Relaxed structures from a DFT study of Re on B's site in free-standing monolayer h-BN

They can include metastable forms and reference structures, such as a clean host or a free molecule. Learned potentials proposed many of the starting structures, and made any amorphous part.

A slab (B80N81Re, net moment 2 μB), relaxed in HSE06:
162
Lattice="22.4557 0 0 -11.2278 19.4472 0 0 0 16" pbc="T T F"
Re 0.002 0 6.948
N 0 1.693 7.788
N -9.765 18.602 7.794
N 9.765 18.602 7.79
B -1.269 2.24 8.191
B 1.269 2.241 8.191
B -9.924 17.228 8.194
B 9.923 17.228 8.191
B -8.654 19.427 8.193
B 8.655 19.427 8.191
N 2.501 1.445 8.255
N 19.955 1.444 8.255
N 11.228 16.558 8.255
B 3.74 2.159 8.531
B 18.716 2.159 8.531
N -1.26 3.635 8.54
N 1.26 3.635 8.541
B 11.228 15.128 8.531
N -8.71 16.539 8.541
N 8.71 16.539 8.539
N -7.451 18.721 8.539
N 7.451 18.721 8.539
B 0 4.342 8.623
B -7.468 17.277 8.621
B 7.468 17.276 8.62
B 5.007 0 8.686
B 17.449 0 8.686
N 4.989 1.442 8.663
N 17.467 1.442 8.663
N 3.743 3.6 8.663
N 18.713 3.6 8.664
B -2.504 4.337 8.689
B 2.504 4.337 8.688
N 9.982 14.405 8.662
N 12.474 14.405 8.663
B -8.724 15.11 8.688
B 8.724 15.11 8.686
B 6.234 2.161 8.785
B 16.221 2.161 8.786
N 6.237 3.601 8.814
N 16.219 3.601 8.816
B 4.989 4.319 8.786
B 17.467 4.319 8.787
N -2.499 5.768 8.837
N 0 5.769 8.807
N 2.499 5.768 8.836
N 11.228 12.245 8.815
B 9.982 12.967 8.785
B 12.474 12.967 8.786
N -7.482 14.399 8.834
N 7.482 14.399 8.833
N -6.232 16.563 8.804
N 6.232 16.563 8.804
N -4.983 18.727 8.833
N 4.983 18.727 8.833
B 7.489 0.001 8.889
B 14.967 0.001 8.89
N 7.482 1.441 8.868
N 9.979 1.441 8.95
N 14.973 1.441 8.869
B 8.731 2.161 8.912
B 11.228 2.161 8.949
B 13.725 2.161 8.913
N 8.732 3.601 8.91
N 11.228 3.602 8.941
N 13.724 3.601 8.911
B 7.484 4.321 8.881
B 9.98 4.321 8.931
B 12.476 4.321 8.932
B 14.972 4.321 8.883
N 4.99 5.759 8.869
N 7.485 5.761 8.91
N 9.98 5.762 8.935
N 12.476 5.762 8.936
N 14.971 5.761 8.912
N 17.466 5.759 8.871
B -3.745 6.485 8.893
B -1.249 6.486 8.871
B 1.249 6.486 8.871
B 3.745 6.485 8.891
B 6.237 6.48 8.912
B 8.733 6.482 8.931
B 11.228 6.482 8.938
B 13.723 6.482 8.932
B 16.219 6.48 8.914
N 6.238 7.921 8.949
N 8.733 7.923 8.939
N 11.228 7.923 8.935
N 13.723 7.923 8.941
B 7.486 8.643 8.948
B 9.981 8.643 8.931
B 12.475 8.643 8.932
N 7.487 10.084 8.949
N 9.981 10.084 8.91
N 12.475 10.084 8.911
B 8.734 10.805 8.912
B 11.228 10.805 8.881
B 13.722 10.805 8.913
N 8.735 12.246 8.868
N 13.721 12.246 8.87
B -7.484 12.961 8.891
B 7.484 12.961 8.889
B -6.235 15.123 8.868
B 6.235 15.123 8.867
B -4.987 17.286 8.868
B 4.987 17.286 8.867
B 9.981 0.001 8.969
B 12.475 0.001 8.969
N 12.477 1.441 8.95
N -3.744 7.923 8.96
N -1.248 7.923 8.96
N 1.248 7.923 8.96
N 3.744 7.923 8.958
N 16.218 7.921 8.952
B -4.991 8.643 8.971
B -2.496 8.643 8.984
B 0 8.643 8.986
B 2.496 8.643 8.983
B 4.991 8.643 8.969
B 14.97 8.643 8.95
N -4.991 10.083 8.994
N -2.496 10.083 9.022
N 0 10.083 9.029
N 2.496 10.083 9.02
N 4.991 10.083 8.992
N 14.969 10.084 8.951
B -6.238 10.803 8.97
B -3.743 10.804 9.015
B -1.248 10.804 9.036
B 1.248 10.804 9.036
B 3.743 10.803 9.013
B 6.238 10.803 8.968
N -6.238 12.243 8.958
N -3.743 12.244 9.02
N -1.248 12.244 9.05
N 1.248 12.244 9.049
N 3.743 12.244 9.019
N 6.238 12.243 8.956
B -4.991 12.964 8.982
B -2.496 12.965 9.035
B 2.496 12.965 9.034
B 4.991 12.964 8.981
N -4.99 14.405 8.957
N -2.495 14.406 9.027
N 0 14.406 9.049
N 2.496 14.406 9.027
N 4.99 14.405 8.957
B -3.743 15.126 8.983
B -1.248 15.126 9.034
B 1.248 15.126 9.034
B 3.743 15.126 8.983
N -3.742 16.566 8.956
N -1.248 16.567 9.019
N 1.248 16.567 9.019
N 3.742 16.566 8.957
B -2.495 17.287 8.98
B 0 17.287 9.013
B 2.495 17.287 8.981
N -2.494 18.728 8.956
N 0 18.728 8.992
N 2.494 18.728 8.957
B 0 12.965 9.052

A slab (B80N81Re, charge +2, net moment 2 μB), relaxed in HSE06:
162
Lattice="22.4557 0 0 -11.2278 19.4472 0 0 0 16" pbc="T T F"
B 9.981 0.002 7.04
B 12.475 0.001 7.034
N 9.979 1.441 7.04
N 12.476 1.441 7.036
B 11.227 2.161 7.028
N 11.228 3.602 7.023
B 9.98 4.323 7.031
B 12.476 4.321 7.028
N 9.98 5.762 7.021
N 12.475 5.762 7.019
B 8.735 6.481 7.034
B 11.226 6.481 7.015
B 13.722 6.484 7.031
N 6.238 7.921 7.048
N 8.733 7.922 7.028
N 11.228 7.922 7.021
N 13.722 7.922 7.027
N 16.217 7.922 7.049
B 4.993 8.643 7.048
B 7.485 8.642 7.036
B 9.98 8.643 7.033
B 12.476 8.641 7.033
B 14.968 8.642 7.037
N -4.991 10.083 7.036
N -2.495 10.083 7.032
N 0 10.083 7.031
N 2.496 10.083 7.028
N 4.991 10.083 7.03
N 7.486 10.083 7.044
N 14.969 10.083 7.048
B -6.237 10.801 7.05
B -3.744 10.803 7.029
B -1.248 10.805 7.02
B 1.249 10.803 7.018
B 3.742 10.803 7.023
B 6.238 10.803 7.043
N -3.743 12.244 7.03
N -1.248 12.244 7.005
N 1.248 12.244 7.002
N 3.743 12.244 7.02
B -2.494 12.964 7.018
B -0.001 12.964 6.999
B 2.496 12.966 7.01
N -2.496 14.406 7.026
N 0 14.405 6.999
N 2.496 14.406 7.016
B -1.248 15.127 7.012
B 1.249 15.125 7.007
N -1.248 16.567 7.02
N 1.248 16.567 7.014
B -0.001 17.286 7.015
B 2.494 17.288 7.047
N 0 18.728 7.021
B 7.492 0.002 7.133
B 14.963 0.002 7.12
N 7.484 1.442 7.136
N 14.971 1.442 7.125
B 8.735 2.162 7.076
B 13.722 2.164 7.068
N 8.732 3.602 7.063
N 13.723 3.602 7.057
B 7.487 4.322 7.098
B 14.967 4.322 7.091
N 4.991 5.761 7.142
N 7.485 5.761 7.067
N 14.97 5.762 7.062
N 17.464 5.761 7.139
B 3.748 6.487 7.141
B 6.239 6.484 7.081
B 16.217 6.482 7.079
B 18.706 6.487 7.14
N -3.744 7.924 7.079
N -1.248 7.923 7.104
N 1.248 7.923 7.103
N 3.744 7.923 7.078
B -4.993 8.645 7.051
B -2.496 8.644 7.068
B -0.001 8.644 7.077
B 2.497 8.645 7.067
N 9.981 10.083 7.062
N 12.475 10.083 7.064
B 8.735 10.801 7.075
B 11.227 10.8 7.095
B 13.722 10.802 7.079
N -6.238 12.242 7.075
N 6.238 12.243 7.065
N 8.735 12.244 7.131
N 13.721 12.244 7.137
B -4.99 12.963 7.064
B 4.991 12.963 7.053
B 7.483 12.957 7.126
B 14.972 12.956 7.136
N -4.991 14.405 7.098
N 4.991 14.405 7.083
B -3.742 15.124 7.071
B 3.741 15.124 7.057
N -3.743 16.567 7.095
N 3.743 16.567 7.08
B -2.492 17.287 7.058
N -2.494 18.728 7.069
N 2.494 18.728 7.058
B 6.242 2.165 7.214
B 16.213 2.165 7.205
N 6.238 3.601 7.177
N 16.217 3.602 7.171
B 4.997 4.323 7.217
B 17.459 4.326 7.213
N -2.5 5.769 7.214
N 2.499 5.767 7.214
B -1.251 6.491 7.19
B 1.251 6.489 7.189
N 11.228 12.242 7.173
B 9.981 12.958 7.209
B 12.476 12.957 7.213
N -7.482 14.397 7.208
N 7.483 14.398 7.196
B -6.233 15.118 7.184
B 6.234 15.12 7.168
N 6.234 16.564 7.233
B -4.983 17.286 7.182
B 4.984 17.286 7.166
N -4.984 18.728 7.207
N 4.984 18.728 7.192
B 5.016 0.003 7.338
B 17.44 0.004 7.326
N 4.992 1.443 7.345
N 17.463 1.443 7.336
N 3.746 3.602 7.348
N 18.709 3.603 7.345
B 2.511 4.343 7.343
B 19.944 4.343 7.344
N 0 5.767 7.259
N 9.982 14.401 7.338
N 12.475 14.401 7.344
B 8.724 15.101 7.328
B 13.733 15.1 7.34
N -6.233 16.563 7.252
B -0.001 4.347 7.422
B -7.464 17.272 7.417
B 7.464 17.274 7.398
B 3.756 2.168 7.462
B 18.697 2.169 7.459
N -1.261 3.632 7.496
N 1.259 3.629 7.492
B 11.228 15.107 7.459
N -8.713 16.539 7.492
N 8.715 16.541 7.474
N -7.455 18.722 7.487
N 7.455 18.724 7.472
N 2.504 1.445 7.716
N 19.95 1.447 7.719
N 11.228 16.553 7.719
B -1.291 2.239 7.775
B 1.289 2.236 7.767
B -9.934 17.209 7.772
B 9.935 17.212 7.758
B -8.648 19.445 7.764
B 8.646 19.445 7.757
N -0.001 1.64 8.133
N -9.808 18.625 8.13
N 9.809 18.627 8.112
Re 11.224 19.444 9.001

A slab (B80N81Re, charge -1, net moment 5 μB), relaxed in r2SCAN+rVV10:
162
Lattice="22.4948 0 0 -11.2474 19.4811 0 0 0 16" pbc="T T F"
N 0 10.097 6.844
B -1.249 10.819 6.83
B 1.25 10.819 6.83
N -3.749 12.264 6.846
N -1.25 12.263 6.8
N 1.25 12.263 6.799
N 3.75 12.264 6.843
B -2.5 12.986 6.818
B 0 12.985 6.791
B 2.501 12.986 6.815
N -2.5 14.429 6.817
N 0 14.429 6.784
N 2.5 14.429 6.813
B -1.25 15.151 6.803
B 1.251 15.151 6.8
N -1.25 16.594 6.817
N 1.25 16.594 6.813
B 0 17.316 6.822
N 0 18.759 6.847
B 9.997 -0.001 6.88
B 12.498 -0.001 6.876
N 9.997 1.443 6.906
N 12.498 1.443 6.902
B 11.248 2.164 6.908
B 13.751 2.163 6.949
N 11.248 3.608 6.925
B 9.996 4.328 6.943
B 12.499 4.328 6.94
N 9.998 5.773 6.947
N 12.498 5.773 6.945
B 11.248 6.495 6.947
N -3.748 7.934 6.939
N -1.249 7.933 6.94
N 1.25 7.933 6.941
N 3.749 7.934 6.943
N 6.248 7.936 6.947
N 16.247 7.936 6.944
B -4.997 8.656 6.924
B -2.498 8.653 6.91
B 0 8.652 6.907
B 2.498 8.653 6.912
B 4.998 8.656 6.926
B 7.497 8.66 6.948
B 14.998 8.66 6.945
N -4.999 10.1 6.893
N -2.499 10.098 6.856
N 2.499 10.098 6.856
N 4.999 10.1 6.894
N 7.499 10.103 6.947
N 14.996 10.103 6.947
B -6.248 10.825 6.922
B -3.749 10.821 6.863
B 3.749 10.821 6.862
B 6.249 10.825 6.921
N -6.248 12.266 6.931
N 6.249 12.266 6.928
B -5 12.989 6.894
B 5.001 12.989 6.889
N -4.998 14.43 6.911
N 4.999 14.43 6.905
B -3.751 15.152 6.873
B 3.752 15.152 6.867
N -3.748 16.594 6.898
N 3.749 16.594 6.89
B -2.501 17.316 6.867
B 2.502 17.316 6.861
N -2.498 18.759 6.895
N 2.499 18.759 6.888
B 7.497 -0.001 6.976
B 14.998 -0.001 6.967
N 7.497 1.443 7.001
N 14.998 1.443 6.992
B 8.744 2.163 6.955
N 8.747 3.607 6.965
N 13.748 3.607 6.958
B 7.494 4.327 7.005
B 15.001 4.327 6.997
N 4.998 5.77 7.034
N 7.498 5.772 6.981
N 14.998 5.772 6.975
N 17.498 5.77 7.027
B -3.746 6.489 7.012
B -1.248 6.487 7.038
B 1.249 6.487 7.04
B 3.746 6.489 7.017
B 6.245 6.491 6.986
B 8.746 6.494 6.959
B 13.749 6.494 6.955
B 16.25 6.491 6.98
N 8.748 7.938 6.954
N 11.248 7.939 6.958
N 13.747 7.938 6.952
B 9.998 8.662 6.966
B 12.498 8.662 6.965
N 9.998 10.105 6.993
N 12.497 10.105 6.993
B 8.749 10.83 6.989
B 11.248 10.831 7.026
B 13.746 10.83 6.99
N 8.749 12.271 7.033
N 13.746 12.271 7.035
B -7.499 12.993 7.006
B 7.499 12.993 7.003
B -6.25 15.155 7.008
B 6.25 15.155 7.002
B -5 17.316 6.997
B 5.001 17.316 6.988
N -4.992 18.758 7.036
N 4.993 18.758 7.026
B 6.242 2.161 7.094
B 16.254 2.161 7.084
N 6.248 3.607 7.074
N 16.247 3.607 7.064
B 4.993 4.323 7.112
B 17.502 4.323 7.103
N -2.499 5.771 7.073
N 0 5.77 7.103
N 2.5 5.771 7.077
N 11.248 12.27 7.095
B 10 13.001 7.119
B 12.496 13.001 7.12
N -7.496 14.43 7.057
N 7.497 14.43 7.051
N -6.244 16.593 7.063
N 6.244 16.593 7.054
N 5.002 1.443 7.209
N 17.494 1.443 7.198
N 3.751 3.606 7.228
N 18.744 3.606 7.22
B -2.498 4.326 7.207
B 2.498 4.326 7.213
N 9.998 14.435 7.23
N 12.497 14.435 7.232
B -8.745 15.157 7.197
B 8.746 15.157 7.193
B -7.494 17.316 7.233
B 7.494 17.316 7.225
B -6.243 19.478 7.182
B 6.244 19.478 7.172
B 3.741 2.156 7.341
B 18.754 2.156 7.332
N -1.256 3.618 7.336
N 1.256 3.618 7.339
B 0 4.326 7.268
N -8.735 16.584 7.309
N 8.735 16.584 7.304
N -7.471 18.756 7.307
N 7.471 18.756 7.299
B 11.248 15.174 7.355
N 2.514 1.446 7.581
N 19.98 1.446 7.574
B -1.259 2.189 7.643
B 1.258 2.189 7.646
N 11.247 16.593 7.592
B -9.966 17.318 7.622
B 9.966 17.318 7.619
B -8.714 19.455 7.627
B 8.713 19.455 7.62
N -9.855 18.692 7.942
N 9.855 18.692 7.938
N -0.001 1.598 7.986
Re -0.003 0.067 9.216

A slab (B80N81Re, charge -1, net moment 3 μB), relaxed in r2SCAN+rVV10:
162
Lattice="22.4948 0 0 -11.2474 19.4811 0 0 0 16" pbc="T T F"
N -3.749 7.938 6.936
N -1.249 7.937 6.933
N 1.25 7.937 6.949
B -4.998 8.658 6.929
B -2.498 8.657 6.912
B 0.001 8.656 6.916
B 2.499 8.656 6.937
N -4.999 10.101 6.904
N -2.499 10.101 6.875
N 0.001 10.101 6.874
N 2.5 10.101 6.897
N 4.999 10.101 6.937
B -6.248 10.824 6.928
B -3.749 10.823 6.882
B -1.249 10.822 6.864
B 1.251 10.822 6.875
B 3.75 10.823 6.91
N -6.248 12.265 6.936
N -3.748 12.266 6.876
N -1.248 12.266 6.851
N 1.251 12.267 6.861
N 3.751 12.267 6.902
B -4.999 12.989 6.913
B -2.499 12.988 6.865
B 0.002 12.988 6.856
B 2.502 12.989 6.883
B 5.002 12.991 6.943
N -4.998 14.43 6.935
N -2.498 14.431 6.877
N 0.002 14.431 6.863
N 2.502 14.432 6.892
B -3.75 15.153 6.92
B -1.249 15.153 6.879
B 1.252 15.153 6.885
B 3.754 15.154 6.938
N -1.249 16.595 6.903
N 1.252 16.596 6.907
B -2.501 17.317 6.943
B 0.001 17.317 6.916
B 2.504 17.317 6.947
N 0 18.76 6.944
B 9.996 -0.001 6.971
B 12.499 -0.001 6.968
B 15.003 -0.001 7.034
N 9.995 1.442 6.995
N 12.498 1.442 6.989
B 8.741 2.161 7.033
B 11.246 2.162 6.994
B 13.751 2.162 7.019
N 8.744 3.606 7.037
N 11.246 3.606 7.002
N 13.747 3.607 7.019
B 9.994 4.326 7.014
B 12.497 4.327 7.005
B 15 4.326 7.037
N -2.501 5.777 7.043
N 7.495 5.77 7.035
N 9.995 5.771 7.007
N 12.496 5.771 6.997
N 14.997 5.771 7.005
N 17.497 5.771 7.026
B -3.747 6.493 6.999
B -1.248 6.491 7.014
B 1.248 6.49 7.033
B 3.745 6.49 7.038
B 6.242 6.489 7.029
B 8.744 6.491 7.012
B 11.246 6.493 6.998
B 13.748 6.492 6.991
B 16.249 6.491 6.993
N 3.748 7.936 6.971
N 6.247 7.935 6.988
N 8.746 7.936 6.997
N 11.246 7.936 6.995
N 13.746 7.936 6.976
N 16.246 7.936 6.953
B 4.997 8.657 6.964
B 7.496 8.658 6.988
B 9.996 8.659 7
B 12.497 8.659 6.989
B 14.997 8.658 6.959
N 7.498 10.102 6.982
N 9.997 10.102 7.013
N 12.497 10.102 7.002
N 14.996 10.101 6.952
B 6.249 10.825 6.961
B 8.748 10.827 7.012
B 11.247 10.827 7.033
B 13.746 10.826 6.991
N 6.25 12.267 6.969
N 8.749 12.268 7.046
N 13.747 12.267 7.023
B -7.498 12.989 6.999
B 7.501 12.993 7.028
N -7.495 14.426 7.043
N 5.002 14.432 6.962
B -6.25 15.154 7.016
B 6.254 15.157 7.04
N -3.749 16.595 6.954
N 3.752 16.596 6.965
B -5.002 17.317 7.037
B 5.006 17.318 7.042
N -2.5 18.759 6.977
N 2.501 18.76 6.975
B -3.755 19.479 7.043
N 7.493 1.441 7.071
N 14.999 1.443 7.052
B 6.235 2.159 7.149
B 16.255 2.162 7.12
N 6.244 3.605 7.125
N 16.247 3.608 7.092
B 4.987 4.32 7.147
B 7.49 4.324 7.065
B 17.502 4.325 7.107
N 0 5.776 7.075
N 2.498 5.773 7.08
N 4.995 5.768 7.067
N 11.248 12.266 7.087
B 10 12.996 7.114
B 12.497 12.995 7.104
N 7.5 14.431 7.073
N -6.245 16.593 7.078
N 6.251 16.596 7.089
N -4.999 18.758 7.085
N 5 18.76 7.077
B 17.503 -0.001 7.196
N 17.498 1.445 7.219
N 3.744 3.603 7.249
N 18.745 3.61 7.209
B -2.499 4.333 7.173
B -0.001 4.332 7.235
B 2.494 4.327 7.216
N 10 14.431 7.215
N 12.499 14.428 7.207
B -8.744 15.15 7.173
B 8.751 15.158 7.192
B -7.496 17.314 7.238
B 7.505 17.32 7.23
B -6.253 19.477 7.219
N 4.993 1.44 7.251
B 18.757 2.161 7.335
N -1.258 3.628 7.287
N 1.251 3.622 7.327
B 11.25 15.163 7.333
N -8.734 16.577 7.288
N 8.746 16.588 7.294
N -7.485 18.754 7.33
N 7.492 18.761 7.295
B 3.727 2.152 7.368
N 2.497 1.442 7.598
N 19.986 1.455 7.57
B -1.255 2.208 7.618
B 1.237 2.194 7.65
N 11.253 16.58 7.57
B -9.963 17.29 7.618
B 9.984 17.32 7.574
B 8.744 19.467 7.575
B -8.729 19.455 7.651
N 9.907 18.707 7.858
N -0.021 1.618 7.992
N -9.856 18.654 7.994
Re 0.03 0.018 9.149

A slab (B80N81Re, charge -1, net moment 3 μB), relaxed in HSE06:
162
Lattice="22.4557 0 0 -11.2278 19.4472 0 0 0 16" pbc="T T F"
N -1.247 12.245 6.842
B 0.001 12.965 6.846
B 9.978 -0.001 6.949
N -3.742 7.923 6.936
N -1.247 7.923 6.932
N 1.248 7.923 6.942
B -4.988 8.642 6.927
B -2.493 8.641 6.91
B 0.001 8.641 6.912
B 2.494 8.641 6.928
N -4.99 10.084 6.9
N -2.494 10.084 6.87
N 0.001 10.084 6.868
N 2.496 10.084 6.89
N 4.991 10.084 6.93
N 14.97 10.085 6.949
B -6.238 10.806 6.925
B -3.742 10.804 6.877
B -1.247 10.803 6.857
B 1.249 10.803 6.868
B 3.744 10.804 6.904
N -6.237 12.245 6.933
N -3.742 12.245 6.868
N 1.249 12.245 6.853
N 3.744 12.246 6.896
B -4.991 12.967 6.907
B -2.495 12.966 6.855
B 2.497 12.966 6.875
B 4.993 12.968 6.939
N -4.99 14.406 6.927
N -2.495 14.406 6.864
N 0.001 14.406 6.851
N 2.497 14.406 6.884
B -3.745 15.128 6.907
B -1.248 15.127 6.864
B 1.25 15.127 6.874
B 3.747 15.128 6.933
N -3.743 16.567 6.937
N -1.247 16.567 6.885
N 1.249 16.567 6.893
B -2.497 17.287 6.923
B 0.001 17.287 6.899
B 2.499 17.287 6.937
N 0.001 18.727 6.925
B 7.48 -0.001 7.019
B 12.478 -0.001 6.953
B 14.976 -0.001 7.029
N 7.481 1.44 7.044
N 9.979 1.44 6.972
N 12.477 1.44 6.973
N 14.974 1.44 7.048
B 8.727 2.158 7.008
B 11.227 2.159 6.975
B 13.728 2.159 7.008
N 8.73 3.6 7.013
N 11.227 3.601 6.983
N 13.724 3.601 7.009
B 7.478 4.318 7.041
B 9.978 4.319 6.994
B 12.477 4.32 6.991
B 14.976 4.319 7.032
N -2.495 5.765 7.049
N 4.987 5.759 7.048
N 7.483 5.761 7.015
N 9.979 5.761 6.99
N 12.476 5.762 6.984
N 14.972 5.761 7
N 17.468 5.76 7.028
B -3.739 6.48 7.002
B -1.246 6.479 7.015
B 1.246 6.478 7.025
B 3.739 6.478 7.023
B 6.232 6.478 7.011
B 8.73 6.481 6.995
B 11.227 6.482 6.985
B 13.725 6.481 6.983
B 16.222 6.479 6.991
N 3.742 7.922 6.959
N 6.237 7.922 6.976
N 8.732 7.923 6.986
N 11.228 7.923 6.985
N 13.723 7.923 6.97
N 16.219 7.922 6.95
B 4.989 8.642 6.954
B 7.484 8.644 6.978
B 9.98 8.645 6.992
B 12.476 8.645 6.983
B 14.972 8.644 6.955
N 7.486 10.085 6.976
N 9.98 10.085 7.01
N 12.475 10.085 6.999
B 6.238 10.806 6.956
B 8.734 10.809 7.01
B 11.228 10.81 7.032
B 13.723 10.809 6.99
N 6.239 12.246 6.967
N 8.734 12.248 7.049
N 13.722 12.247 7.026
B -7.486 12.969 6.999
B 7.487 12.97 7.03
N -7.483 14.404 7.044
N 4.992 14.407 6.96
B -6.24 15.129 7.01
B 6.242 15.13 7.043
N 3.745 16.567 6.959
B -4.994 17.287 7.019
B 4.997 17.288 7.042
N -2.496 18.727 6.954
N 2.497 18.727 6.964
B 6.226 2.156 7.122
B 16.228 2.158 7.121
N 6.234 3.599 7.1
N 16.22 3.601 7.092
B 4.98 4.314 7.124
B 17.474 4.316 7.111
N 0 5.764 7.071
N 2.495 5.762 7.067
N 11.228 12.246 7.092
B 9.983 12.975 7.121
B 12.475 12.974 7.109
N 7.486 14.406 7.078
N -6.236 16.565 7.066
N 6.239 16.567 7.094
N -4.99 18.726 7.062
N 4.991 18.727 7.077
B 17.471 -0.002 7.204
N 4.986 1.439 7.225
N 17.468 1.441 7.228
N 3.74 3.599 7.226
N 18.714 3.602 7.217
B -2.492 4.323 7.182
B 0 4.321 7.229
B 2.49 4.319 7.198
N 9.982 14.407 7.227
N 12.476 14.406 7.214
B -8.73 15.128 7.178
B 8.734 15.131 7.204
B -7.485 17.287 7.225
B 7.489 17.289 7.245
B -6.243 19.444 7.194
B 3.724 2.15 7.345
B 18.726 2.155 7.346
N -1.254 3.618 7.293
N 1.251 3.613 7.308
B 11.23 15.14 7.344
N -8.722 16.552 7.289
N 8.728 16.558 7.313
N -7.474 18.724 7.305
N 7.476 18.727 7.314
N 2.499 1.443 7.578
N 19.953 1.45 7.585
B -1.244 2.196 7.618
B 1.237 2.184 7.622
N 11.232 16.555 7.583
B -9.947 17.271 7.616
B 9.96 17.284 7.61
B -8.718 19.426 7.62
B 8.721 19.431 7.61
N 9.87 18.663 7.929
N -0.009 1.596 7.965
N -9.85 18.641 7.964
Re 0.015 0.007 9.158

A slab (B80N81Re, charge -1, net moment 5 μB), relaxed in HSE06:
162
Lattice="22.4557 0 0 -11.2278 19.4472 0 0 0 16" pbc="T T F"
B 1.247 10.801 6.85
N -1.247 12.242 6.825
N 1.248 12.242 6.824
B -2.496 12.964 6.838
B 0 12.963 6.817
B 2.496 12.964 6.836
N -2.495 14.404 6.834
N 0 14.404 6.81
N 2.495 14.404 6.833
B -1.248 15.125 6.823
B 1.248 15.125 6.822
N -1.247 16.565 6.832
N 1.247 16.565 6.832
B 0 17.286 6.839
B 9.98 -0.001 6.886
B 12.476 -0.001 6.886
N 9.98 1.441 6.911
N 12.476 1.441 6.912
B 11.228 2.16 6.918
N 11.228 3.602 6.937
N -3.742 7.921 6.943
N -1.247 7.919 6.94
N 1.247 7.919 6.939
N 3.742 7.921 6.941
N 6.237 7.923 6.949
B -4.989 8.642 6.933
B -2.494 8.639 6.917
B 0 8.638 6.912
B 2.494 8.639 6.915
B 4.989 8.642 6.93
N -4.99 10.083 6.906
N -2.495 10.081 6.873
N 0 10.081 6.861
N 2.495 10.081 6.871
N 4.99 10.083 6.903
B -6.238 10.806 6.93
B -3.742 10.803 6.878
B -1.247 10.801 6.851
B 3.743 10.803 6.876
B 6.238 10.806 6.927
N -6.238 12.245 6.934
N -3.743 12.243 6.862
N 3.743 12.243 6.859
N 6.238 12.245 6.93
B -4.991 12.966 6.899
B 4.991 12.966 6.896
N -4.99 14.405 6.909
N 4.99 14.405 6.906
B -3.744 15.126 6.877
B 3.744 15.126 6.875
N -3.742 16.565 6.894
N 3.742 16.565 6.892
B -2.497 17.286 6.871
B 2.497 17.286 6.87
N -2.494 18.726 6.894
N 0 18.727 6.86
N 2.494 18.726 6.894
B 7.484 -0.001 6.962
B 14.972 -0.001 6.961
N 7.484 1.44 6.987
N 14.972 1.44 6.988
B 8.729 2.159 6.952
B 13.727 2.159 6.953
N 8.732 3.601 6.965
N 13.724 3.601 6.966
B 7.481 4.319 6.998
B 9.979 4.321 6.951
B 12.477 4.321 6.952
B 14.975 4.319 7
N 4.989 5.76 7.019
N 7.484 5.762 6.98
N 9.98 5.763 6.958
N 12.476 5.763 6.959
N 14.971 5.762 6.982
N 17.467 5.76 7.021
B -3.74 6.478 7.006
B -1.246 6.476 7.024
B 1.246 6.476 7.024
B 3.74 6.478 7.004
B 6.234 6.48 6.981
B 8.731 6.483 6.965
B 11.228 6.484 6.961
B 13.725 6.483 6.967
B 16.222 6.48 6.984
N 8.733 7.925 6.962
N 11.228 7.925 6.97
N 13.723 7.925 6.964
N 16.219 7.923 6.952
B 7.484 8.645 6.953
B 9.98 8.648 6.975
B 12.476 8.648 6.976
B 14.971 8.645 6.956
N 7.486 10.086 6.951
N 9.981 10.087 6.996
N 12.475 10.087 6.997
N 14.97 10.086 6.954
B 8.734 10.811 6.989
B 11.228 10.813 7.024
B 13.722 10.811 6.992
N 8.734 12.25 7.025
N 13.722 12.25 7.027
B -7.486 12.97 6.998
B 7.486 12.97 6.995
N -7.483 14.405 7.037
N 7.484 14.405 7.034
B -6.239 15.128 6.992
B 6.239 15.128 6.989
N -6.233 16.564 7.036
N 6.233 16.565 7.034
B -4.992 17.286 6.978
B 4.992 17.287 6.976
N -4.984 18.726 7.01
N 4.984 18.726 7.009
B 6.23 2.157 7.071
B 16.226 2.157 7.072
N 6.237 3.601 7.055
N 16.219 3.601 7.056
B 4.984 4.315 7.089
B 17.472 4.315 7.09
N -2.495 5.761 7.056
N 0 5.76 7.08
N 2.495 5.761 7.055
N 11.228 12.25 7.084
B 9.982 12.979 7.104
B 12.474 12.979 7.105
B -6.233 19.444 7.147
B 6.233 19.444 7.147
N 4.992 1.441 7.175
N 17.464 1.441 7.176
N 3.743 3.6 7.196
N 18.712 3.6 7.197
B -2.493 4.318 7.183
B 0 4.318 7.238
B 2.493 4.318 7.182
N 9.981 14.411 7.206
N 12.475 14.411 7.207
B -8.731 15.132 7.169
B 8.731 15.132 7.167
B -7.482 17.287 7.198
B 7.482 17.287 7.196
B 3.733 2.152 7.307
B 18.723 2.152 7.307
N -1.253 3.611 7.305
N 1.254 3.611 7.305
B 11.228 15.15 7.328
N -8.72 16.556 7.276
N 8.72 16.556 7.274
N -7.459 18.724 7.267
N 7.459 18.724 7.266
N 2.509 1.443 7.547
N 19.947 1.443 7.547
B -1.254 2.186 7.613
B 1.255 2.186 7.613
N 11.228 16.567 7.563
B -9.947 17.289 7.594
B 9.947 17.289 7.594
B -8.698 19.421 7.593
B 8.698 19.42 7.593
N -9.833 18.658 7.921
N 9.833 18.658 7.921
N 0 1.595 7.961
Re 0.001 0.067 9.19
